Relaxed structures from a DFT study of a Si vacancy near the interface of pseudomorphic Si0.5Ge0.5 on Si(001)

They can include metastable forms and reference structures, such as a clean host or a free molecule. Learned potentials proposed many of the starting structures, and made any amorphous part.

A periodic cell (Ge60Si179, charge +2), relaxed in r2SCAN:
239
Lattice="12.174 0 0 0 12.174 0 0 0 33.1968" pbc="T T T"
Ge 7.909 0.596 0.699
Si 11.591 1.82 0.684
Si 3.045 3.024 0.741
Si 6.674 4.264 0.682
Ge 10.344 5.47 0.675
Ge 1.833 6.672 0.721
Si 5.462 7.964 0.695
Ge 9.114 9.162 0.709
Ge 0.625 10.313 0.705
Si 4.266 11.573 0.733
Ge 0.024 0.025 2.12
Si 3.651 1.208 2.122
Ge 7.249 2.453 2.12
Ge 10.996 3.633 2.111
Si 2.414 4.823 2.12
Ge 6.071 6.111 2.061
Ge 9.782 7.319 2.137
Si 1.223 8.501 2.128
Si 4.889 9.763 2.101
Si 8.477 10.963 2.135
Si 1.864 0.61 3.523
Si 5.445 1.791 3.526
Ge 9.13 3.041 3.528
Si 0.631 4.259 3.53
Ge 4.231 5.478 3.511
Ge 7.898 6.727 3.532
Si 11.636 7.878 3.523
Ge 3.055 9.148 3.51
Si 6.678 10.362 3.515
Ge 10.318 11.559 3.509
Si 0.025 6.068 4.9
Si 3.64 7.312 4.909
Si 7.277 8.562 4.903
Ge 10.991 9.704 4.909
Si 2.464 10.997 4.915
Si 6.075 12.17 4.911
Ge 9.724 1.212 5.001
Ge 1.224 2.428 4.95
Ge 4.863 3.621 4.951
Ge 8.495 4.875 4.973
Si 7.848 0.616 6.332
Ge 1.847 6.662 6.329
Ge 5.465 7.912 6.3
Ge 9.121 9.087 6.316
Ge 0.648 10.403 6.341
Si 4.263 11.593 6.29
Si 11.581 1.808 6.378
Si 3.039 3.054 6.372
Si 6.684 4.225 6.362
Ge 10.398 5.474 6.354
Si 7.263 2.418 7.723
Si 10.994 3.621 7.73
Ge 4.841 9.781 7.725
Ge 8.541 10.979 7.724
Si 0.015 0.025 7.786
Ge 3.648 1.215 7.755
Si 2.471 4.85 7.758
Ge 6.07 6.062 7.756
Si 9.719 7.285 7.758
Ge 1.199 8.514 7.765
Si 5.482 1.866 9.148
Ge 9.132 3.013 9.081
Si 7.91 6.72 9.111
Si 10.39 11.514 9.121
Si 1.814 0.616 9.178
Ge 0.635 4.234 9.161
Si 4.252 5.445 9.172
Ge 11.517 7.885 9.205
Ge 3.033 9.149 9.213
Ge 6.704 10.371 9.164
Ge 9.759 1.15 10.514
Si 4.836 3.632 10.549
Ge 8.501 4.896 10.484
Ge 6.11 0.078 10.584
Si 1.262 2.425 10.585
Si 0.024 6.046 10.583
Ge 3.653 7.253 10.612
Ge 7.306 8.502 10.585
Si 10.912 9.742 10.574
Si 2.403 11.007 10.566
Si 7.974 0.629 11.992
Ge 11.571 1.83 11.972
Si 3.052 3.049 11.976
Ge 6.705 4.196 11.954
Ge 10.334 5.454 11.957
Si 1.796 6.629 11.989
Si 5.498 7.863 11.995
Si 9.124 9.179 11.984
Ge 0.578 10.379 11.959
Ge 4.239 11.607 11.971
Si 0.001 0.03 13.394
Si 3.757 1.294 13.363
Si 7.671 2.51 13.358
Ge 10.539 3.515 13.443
Si 2.311 4.807 13.376
Ge 6.037 6.023 13.42
Ge 9.659 7.305 13.373
Ge 1.196 8.491 13.351
Ge 4.899 9.718 13.352
Si 8.584 11.006 13.367
Ge 1.885 0.662 14.739
Ge 5.697 1.873 14.742
Si 0.404 4.227 14.727
Si 4.152 5.407 14.787
Si 7.945 6.456 14.81
Ge 11.495 8.005 14.803
Ge 3.06 9.077 14.792
Ge 6.777 10.326 14.77
Si 10.323 11.763 14.777
Ge 9.618 1.573 16.143
Ge 1.186 2.498 16.176
Si 4.895 3.649 16.158
Si 8.619 4.578 16.188
Ge 12.136 6.086 16.174
Si 3.647 7.234 16.179
Ge 7.351 8.386 16.174
Si 10.906 9.898 16.172
Ge 2.446 10.969 16.183
Si 6.128 12.165 16.176
Si 3.079 3.058 17.539
Si 6.712 4.241 17.537
Si 5.463 7.871 17.544
Si 9.156 9.148 17.549
Si 0.576 10.379 17.549
Si 4.303 11.582 17.546
Si 7.898 0.643 17.56
Si 11.535 1.875 17.577
Si 10.316 5.442 17.572
Si 1.831 6.69 17.553
Si 12.145 0.02 18.911
Si 3.652 1.224 18.903
Si 7.268 2.435 18.942
Si 2.449 4.871 18.914
Si 6.105 6.077 18.912
Si 9.74 7.311 18.907
Si 1.202 8.532 18.889
Si 4.879 9.732 18.887
Si 8.523 10.97 18.904
Si 10.967 3.67 18.968
Si 3.04 9.141 20.246
Si 1.817 0.624 20.26
Si 5.453 1.832 20.299
Si 9.116 3.047 20.286
Si 0.633 4.271 20.297
Si 4.274 5.477 20.275
Si 7.919 6.707 20.272
Si 11.573 7.907 20.269
Si 6.693 10.354 20.261
Si 10.338 11.572 20.279
Si 9.726 1.222 21.644
Si 1.22 2.436 21.644
Si 8.519 4.881 21.641
Si 0.01 6.097 21.646
Si 3.653 7.319 21.619
Si 7.305 8.533 21.632
Si 10.951 9.738 21.628
Si 2.426 10.962 21.617
Si 6.075 12.171 21.636
Si 4.859 3.661 21.654
Si 7.903 0.608 23
Si 11.561 1.83 22.997
Si 3.038 3.049 23.012
Si 6.695 4.271 23.002
Si 10.351 5.484 22.997
Si 1.837 6.709 22.998
Si 5.476 7.924 22.989
Si 9.131 9.134 22.996
Si 0.607 10.351 22.987
Si 4.25 11.567 22.993
Si 12.168 0.003 24.355
Si 3.648 1.22 24.36
Si 7.299 2.44 24.359
Si 10.954 3.658 24.359
Si 2.43 4.88 24.363
Si 6.081 6.098 24.358
Si 9.737 7.309 24.359
Si 1.215 8.532 24.357
Si 4.86 9.744 24.355
Si 8.516 10.959 24.359
Si 1.821 0.614 25.717
Si 5.477 1.828 25.719
Si 9.129 3.046 25.719
Si 0.604 4.272 25.721
Si 4.259 5.484 25.72
Si 7.911 6.7 25.719
Si 11.564 7.921 25.72
Si 3.04 9.137 25.72
Si 6.69 10.349 25.717
Si 10.344 11.568 25.72
Si 6.083 0.003 27.078
Si 9.736 1.222 27.083
Si 1.214 2.444 27.077
Si 4.868 3.656 27.079
Si 8.517 4.871 27.081
Si 12.167 6.096 27.085
Si 3.643 7.309 27.079
Si 7.298 8.525 27.08
Si 10.95 9.746 27.084
Si 2.43 10.965 27.078
Si 7.908 0.61 28.44
Si 11.568 1.831 28.441
Si 3.043 3.049 28.439
Si 6.694 4.258 28.443
Si 10.343 5.481 28.443
Si 1.822 6.703 28.444
Si 5.472 7.91 28.436
Si 9.123 9.135 28.443
Si 0.608 10.356 28.438
Si 4.258 11.569 28.438
Si 0.008 0.01 29.803
Si 3.648 1.224 29.8
Si 7.297 2.432 29.808
Si 10.956 3.655 29.804
Si 2.436 4.878 29.801
Si 6.076 6.085 29.8
Si 9.725 7.306 29.802
Si 1.214 8.536 29.801
Si 4.864 9.739 29.791
Si 8.515 10.965 29.805
Si 11.558 7.92 31.15
Si 1.837 0.609 31.173
Si 5.466 1.829 31.17
Si 9.131 3.038 31.161
Si 0.62 4.255 31.16
Si 4.259 5.479 31.173
Si 7.897 6.696 31.162
Si 3.046 9.135 31.16
Si 6.683 10.351 31.156
Si 10.354 11.575 31.153
Si 9.765 1.224 32.526
Si 1.236 2.439 32.538
Si 4.845 3.65 32.544
Si 8.483 4.857 32.51
Si 0.004 6.093 32.492
Si 3.665 7.32 32.523
Si 7.275 8.525 32.517
Si 10.952 9.75 32.503
Si 2.47 10.962 32.533
Si 6.054 12.168 32.52

A periodic cell (Ge60Si179), relaxed in HSE06:
239
Lattice="12.174 0 0 0 12.174 0 0 0 33.1968" pbc="T T T"
Ge 7.908 0.597 0.692
Si 11.591 1.821 0.676
Si 3.043 3.022 0.733
Si 6.67 4.265 0.672
Ge 10.342 5.472 0.668
Ge 1.832 6.669 0.715
Si 5.463 7.968 0.686
Ge 9.114 9.164 0.703
Ge 0.626 10.312 0.699
Si 4.267 11.574 0.725
Ge 0.027 0.024 2.111
Si 3.652 1.207 2.112
Ge 7.247 2.453 2.111
Ge 10.995 3.63 2.102
Si 2.411 4.816 2.112
Ge 6.069 6.11 2.051
Ge 9.785 7.319 2.131
Si 1.226 8.497 2.12
Si 4.893 9.766 2.092
Si 8.478 10.963 2.128
Si 1.866 0.615 3.516
Si 5.441 1.789 3.519
Ge 9.124 3.043 3.526
Si 0.626 4.26 3.522
Ge 4.225 5.477 3.501
Ge 7.893 6.73 3.525
Si 11.639 7.879 3.517
Ge 3.056 9.152 3.5
Si 6.678 10.366 3.508
Ge 10.319 11.56 3.507
Ge 1.223 2.428 4.944
Ge 4.86 3.619 4.943
Si 0.027 6.068 4.89
Si 3.64 7.313 4.897
Si 7.277 8.566 4.89
Ge 10.999 9.703 4.901
Si 2.471 11.002 4.902
Si 6.075 12.171 4.901
Ge 9.722 1.211 4.995
Ge 8.494 4.877 4.968
Si 7.842 0.618 6.327
Ge 10.396 5.479 6.347
Ge 1.846 6.666 6.318
Ge 5.461 7.917 6.286
Ge 9.12 9.091 6.303
Ge 0.657 10.41 6.333
Si 4.263 11.595 6.282
Si 11.578 1.809 6.376
Si 3.035 3.057 6.366
Si 6.68 4.226 6.355
Ge 3.645 1.214 7.745
Si 7.257 2.418 7.712
Si 10.995 3.622 7.72
Si 2.474 4.854 7.748
Ge 6.069 6.067 7.743
Si 9.723 7.292 7.745
Ge 4.845 9.784 7.719
Ge 8.543 10.977 7.709
Si 0.018 0.026 7.778
Ge 1.205 8.521 7.758
Si 5.475 1.871 9.139
Ge 9.128 3.015 9.069
Ge 0.639 4.235 9.149
Si 7.909 6.736 9.09
Si 10.39 11.507 9.107
Si 1.813 0.617 9.173
Si 4.25 5.449 9.163
Ge 11.52 7.893 9.195
Ge 3.033 9.154 9.216
Ge 6.703 10.38 9.161
Ge 9.764 1.141 10.49
Si 4.833 3.636 10.539
Ge 8.499 4.914 10.454
Ge 6.116 0.089 10.578
Si 1.267 2.424 10.576
Si 0.028 6.052 10.565
Ge 3.658 7.25 10.618
Ge 7.312 8.51 10.582
Si 10.913 9.744 10.572
Si 2.402 11.014 10.57
Ge 11.572 1.834 11.948
Ge 6.707 4.201 11.927
Ge 10.338 5.463 11.926
Si 7.981 0.638 11.981
Si 3.053 3.053 11.973
Si 1.791 6.625 11.988
Si 5.507 7.858 12.001
Si 9.125 9.184 11.993
Ge 0.569 10.392 11.967
Ge 4.242 11.616 11.973
Si 7.751 2.549 13.319
Si 0 0.052 13.402
Si 3.788 1.312 13.368
Ge 10.481 3.506 13.381
Si 2.28 4.795 13.38
Ge 6.039 6.005 13.427
Ge 9.656 7.295 13.376
Ge 1.191 8.491 13.353
Ge 4.909 9.72 13.355
Si 8.594 11.025 13.37
Ge 1.897 0.677 14.741
Ge 5.756 1.891 14.74
Si 0.349 4.215 14.723
Si 4.138 5.394 14.789
Si 7.963 6.387 14.824
Ge 11.48 8.022 14.813
Ge 3.06 9.075 14.795
Ge 6.792 10.313 14.78
Si 10.306 11.827 14.792
Ge 9.584 1.655 16.205
Ge 1.172 2.503 16.186
Si 4.904 3.645 16.168
Si 8.642 4.475 16.229
Ge 12.118 6.086 16.18
Si 3.646 7.225 16.185
Ge 7.369 8.347 16.178
Si 10.892 9.934 16.178
Ge 2.447 10.973 16.191
Si 6.148 12.166 16.186
Si 3.077 3.057 17.542
Si 5.464 7.862 17.549
Si 4.31 11.586 17.55
Si 7.896 0.638 17.598
Si 11.531 1.871 17.61
Si 6.71 4.234 17.565
Si 10.311 5.428 17.598
Si 1.824 6.681 17.557
Si 9.156 9.145 17.562
Si 0.568 10.383 17.557
Si 12.146 0.016 18.932
Si 3.65 1.223 18.912
Si 2.455 4.868 18.923
Si 6.107 6.074 18.926
Si 9.744 7.306 18.918
Si 1.199 8.529 18.891
Si 4.882 9.729 18.889
Si 8.521 10.961 18.924
Si 7.256 2.428 18.972
Si 10.979 3.669 18.997
Si 3.039 9.138 20.246
Si 1.818 0.617 20.271
Si 5.442 1.827 20.319
Si 9.116 3.043 20.301
Si 0.643 4.269 20.315
Si 4.275 5.476 20.287
Si 7.919 6.709 20.285
Si 11.574 7.901 20.278
Si 6.689 10.346 20.275
Si 10.337 11.562 20.295
Si 8.521 4.879 21.649
Si 3.654 7.317 21.624
Si 7.303 8.529 21.644
Si 10.955 9.73 21.639
Si 2.43 10.956 21.625
Si 6.072 12.164 21.647
Si 9.727 1.215 21.654
Si 1.227 2.431 21.656
Si 4.857 3.659 21.668
Si 0.017 6.095 21.657
Si 7.901 0.603 23.005
Si 11.563 1.825 23.003
Si 3.039 3.046 23.023
Si 6.695 4.267 23.009
Si 10.354 5.481 23.003
Si 1.839 6.708 23.006
Si 5.474 7.919 22.996
Si 9.131 9.129 23.003
Si 0.609 10.346 22.993
Si 4.248 11.559 23.002
Si 3.652 1.214 24.366
Si 7.302 2.434 24.362
Si 10.957 3.654 24.362
Si 2.432 4.878 24.369
Si 6.082 6.094 24.362
Si 9.74 7.304 24.363
Si 1.219 8.529 24.363
Si 4.864 9.738 24.361
Si 8.519 10.954 24.363
Si 12.173 12.172 24.358
Si 1.823 0.611 25.719
Si 5.478 1.824 25.721
Si 9.131 3.041 25.72
Si 0.605 4.269 25.723
Si 4.26 5.479 25.724
Si 7.912 6.695 25.72
Si 11.565 7.917 25.721
Si 3.042 9.133 25.723
Si 6.692 10.344 25.719
Si 10.346 11.565 25.72
Si 9.74 1.217 27.082
Si 1.218 2.441 27.077
Si 4.871 3.65 27.079
Si 8.52 4.866 27.079
Si 12.17 6.093 27.084
Si 3.647 7.305 27.079
Si 7.302 8.52 27.079
Si 10.954 9.742 27.082
Si 2.434 10.961 27.077
Si 6.087 12.172 27.077
Si 7.91 0.607 28.437
Si 11.569 1.829 28.438
Si 3.045 3.047 28.437
Si 6.696 4.255 28.441
Si 10.344 5.478 28.44
Si 1.824 6.701 28.442
Si 5.474 7.907 28.433
Si 9.125 9.133 28.44
Si 0.611 10.354 28.435
Si 4.26 11.567 28.435
Si 0.012 0.006 29.797
Si 3.651 1.219 29.795
Si 7.299 2.427 29.803
Si 10.959 3.652 29.799
Si 2.439 4.874 29.797
Si 6.079 6.08 29.795
Si 9.728 7.303 29.797
Si 1.217 8.533 29.796
Si 4.868 9.735 29.784
Si 8.518 10.962 29.8
Si 11.559 7.919 31.142
Si 6.683 10.349 31.149
Si 10.355 11.575 31.145
Si 1.837 0.607 31.168
Si 5.465 1.828 31.164
Si 9.131 3.036 31.154
Si 0.62 4.254 31.153
Si 4.26 5.479 31.168
Si 7.897 6.695 31.156
Si 3.049 9.134 31.154
Si 9.768 1.222 32.516
Si 1.237 2.436 32.529
Si 4.844 3.646 32.535
Si 8.483 4.853 32.501
Si 0.005 6.091 32.482
Si 3.668 7.319 32.517
Si 7.277 8.523 32.508
Si 10.954 9.748 32.493
Si 2.474 10.959 32.525
Si 6.055 12.164 32.511

A periodic cell (Ge60Si179, charge -1, net moment 1 μB), relaxed in HSE06:
239
Lattice="12.174 0 0 0 12.174 0 0 0 33.1968" pbc="T T T"
Ge 7.908 0.598 0.694
Si 11.592 1.822 0.678
Si 3.044 3.023 0.736
Si 6.67 4.265 0.673
Ge 10.343 5.472 0.671
Ge 1.833 6.67 0.718
Si 5.464 7.968 0.689
Ge 9.115 9.164 0.706
Ge 0.626 10.313 0.702
Si 4.267 11.574 0.728
Ge 0.027 0.025 2.115
Si 3.652 1.208 2.116
Ge 7.247 2.454 2.115
Ge 10.997 3.63 2.106
Si 2.413 4.817 2.117
Ge 6.07 6.11 2.054
Ge 9.787 7.319 2.135
Si 1.227 8.498 2.125
Si 4.894 9.766 2.096
Si 8.478 10.964 2.131
Si 1.867 0.616 3.522
Si 5.44 1.79 3.524
Ge 9.125 3.044 3.53
Si 0.628 4.261 3.528
Ge 4.227 5.478 3.509
Ge 7.895 6.73 3.529
Si 11.64 7.879 3.523
Ge 3.057 9.153 3.507
Si 6.678 10.367 3.513
Ge 10.319 11.561 3.511
Si 0.03 6.068 4.897
Si 3.642 7.314 4.906
Si 7.278 8.566 4.894
Ge 11 9.705 4.907
Si 2.473 11.004 4.91
Si 6.076 12.172 4.908
Ge 9.722 1.213 5.002
Ge 1.226 2.43 4.952
Ge 4.86 3.619 4.952
Ge 8.496 4.877 4.975
Si 7.842 0.62 6.335
Ge 1.847 6.664 6.33
Ge 5.464 7.92 6.295
Ge 9.12 9.092 6.309
Ge 0.657 10.412 6.34
Si 4.265 11.6 6.292
Si 11.578 1.813 6.383
Si 3.037 3.058 6.38
Si 6.682 4.224 6.363
Ge 10.399 5.479 6.355
Si 7.26 2.42 7.724
Si 10.995 3.623 7.733
Ge 6.069 6.066 7.75
Ge 4.852 9.789 7.728
Ge 8.545 10.98 7.716
Si 0.02 0.031 7.784
Ge 3.651 1.217 7.764
Si 2.472 4.852 7.766
Si 9.723 7.293 7.751
Ge 1.202 8.522 7.766
Ge 9.13 3.017 9.085
Si 7.91 6.734 9.095
Si 10.393 11.513 9.113
Si 1.812 0.621 9.185
Si 5.483 1.876 9.16
Ge 0.635 4.232 9.171
Si 4.253 5.447 9.175
Ge 11.517 7.891 9.206
Ge 3.035 9.155 9.216
Ge 6.708 10.389 9.177
Ge 9.77 1.142 10.504
Ge 8.497 4.918 10.469
Ge 6.137 0.099 10.607
Si 1.261 2.418 10.601
Si 4.844 3.643 10.563
Si 0.012 6.05 10.586
Ge 3.65 7.252 10.619
Ge 7.313 8.508 10.584
Si 10.916 9.749 10.573
Si 2.411 11.014 10.571
Si 8.004 0.659 12.018
Ge 11.566 1.824 11.982
Si 3.055 3.052 11.986
Ge 6.718 4.207 11.959
Ge 10.326 5.452 11.957
Si 1.788 6.617 11.993
Si 5.495 7.869 11.997
Si 9.126 9.19 11.988
Ge 0.582 10.383 11.964
Ge 4.245 11.626 11.978
Si 0.008 0.019 13.409
Si 3.803 1.319 13.383
Si 7.798 2.579 13.37
Ge 10.443 3.485 13.421
Si 2.266 4.787 13.392
Ge 6.025 6.034 13.43
Ge 9.645 7.31 13.376
Ge 1.193 8.481 13.356
Ge 4.909 9.731 13.357
Si 8.613 11.019 13.375
Ge 1.905 0.666 14.741
Si 0.337 4.182 14.739
Ge 5.772 1.923 14.757
Si 4.126 5.405 14.79
Si 7.913 6.518 14.838
Ge 11.493 7.969 14.815
Ge 3.061 9.076 14.795
Ge 6.78 10.372 14.777
Si 10.349 11.716 14.819
Ge 9.616 1.563 16.069
Si 8.576 4.625 16.137
Si 6.158 0.027 16.197
Ge 1.16 2.47 16.196
Si 4.899 3.668 16.174
Ge 12.112 6.049 16.186
Si 3.639 7.231 16.189
Ge 7.338 8.436 16.178
Si 10.919 9.856 16.177
Ge 2.453 10.968 16.195
Si 3.07 3.054 17.534
Si 6.72 4.277 17.541
Si 4.317 11.592 17.547
Si 7.959 0.627 17.564
Si 11.491 1.812 17.572
Si 10.265 5.432 17.568
Si 1.817 6.673 17.556
Si 5.455 7.878 17.552
Si 9.156 9.144 17.568
Si 0.575 10.366 17.561
Si 12.154 0.01 18.928
Si 3.653 1.225 18.908
Si 7.283 2.435 18.914
Si 10.951 3.646 18.938
Si 2.449 4.862 18.919
Si 6.094 6.08 18.924
Si 9.742 7.298 18.913
Si 1.201 8.519 18.896
Si 4.877 9.736 18.894
Si 8.519 10.963 18.922
Si 1.822 0.61 20.267
Si 5.469 1.834 20.282
Si 9.113 3.042 20.28
Si 0.613 4.257 20.277
Si 4.266 5.479 20.284
Si 7.914 6.707 20.279
Si 11.566 7.902 20.276
Si 3.037 9.137 20.25
Si 6.695 10.339 20.273
Si 10.34 11.559 20.29
Si 9.727 1.217 21.641
Si 1.218 2.432 21.636
Si 4.864 3.654 21.647
Si 8.518 4.873 21.636
Si 0.008 6.084 21.638
Si 3.649 7.314 21.626
Si 7.301 8.523 21.644
Si 10.955 9.731 21.638
Si 2.432 10.956 21.626
Si 6.077 12.17 21.629
Si 7.903 0.603 22.995
Si 11.56 1.826 22.993
Si 3.038 3.044 23.001
Si 6.695 4.264 23
Si 10.349 5.478 22.993
Si 1.829 6.702 22.996
Si 5.472 7.914 22.996
Si 9.13 9.127 23
Si 0.607 10.348 22.992
Si 4.256 11.562 22.991
Si 12.171 0 24.353
Si 3.649 1.216 24.353
Si 7.302 2.433 24.355
Si 10.956 3.652 24.355
Si 2.433 4.873 24.356
Si 6.082 6.088 24.358
Si 9.739 7.301 24.358
Si 1.215 8.525 24.357
Si 4.866 9.739 24.355
Si 8.518 10.955 24.358
Si 1.823 0.612 25.713
Si 5.476 1.824 25.713
Si 9.13 3.04 25.715
Si 0.606 4.267 25.716
Si 4.258 5.476 25.718
Si 7.912 6.693 25.716
Si 11.563 7.916 25.718
Si 3.041 9.132 25.715
Si 6.692 10.344 25.716
Si 10.345 11.566 25.716
Si 9.739 1.217 27.079
Si 1.218 2.441 27.073
Si 4.87 3.648 27.075
Si 8.52 4.864 27.077
Si 12.171 6.091 27.08
Si 3.647 7.304 27.073
Si 7.302 8.519 27.076
Si 10.953 9.742 27.079
Si 2.433 10.96 27.071
Si 6.085 12.172 27.072
Si 7.908 0.608 28.434
Si 11.569 1.829 28.435
Si 3.044 3.046 28.435
Si 6.695 4.254 28.438
Si 10.345 5.477 28.438
Si 1.825 6.701 28.439
Si 5.474 7.905 28.43
Si 9.124 9.132 28.439
Si 0.61 10.354 28.432
Si 4.258 11.566 28.431
Si 0.012 0.005 29.796
Si 3.65 1.218 29.793
Si 7.299 2.427 29.803
Si 10.96 3.651 29.799
Si 2.44 4.875 29.796
Si 6.079 6.08 29.794
Si 9.729 7.302 29.796
Si 1.217 8.533 29.794
Si 4.867 9.734 29.782
Si 8.517 10.961 29.799
Si 11.56 7.919 31.142
Si 6.683 10.348 31.148
Si 10.355 11.575 31.145
Si 1.837 0.607 31.168
Si 5.464 1.827 31.163
Si 9.131 3.036 31.154
Si 0.62 4.255 31.153
Si 4.26 5.479 31.168
Si 7.898 6.694 31.155
Si 3.049 9.134 31.153
Si 9.769 1.222 32.517
Si 1.238 2.437 32.531
Si 4.845 3.646 32.536
Si 8.484 4.853 32.502
Si 0.006 6.091 32.483
Si 3.669 7.319 32.518
Si 7.278 8.523 32.509
Si 10.954 9.748 32.494
Si 2.474 10.959 32.526
Si 6.055 12.164 32.512
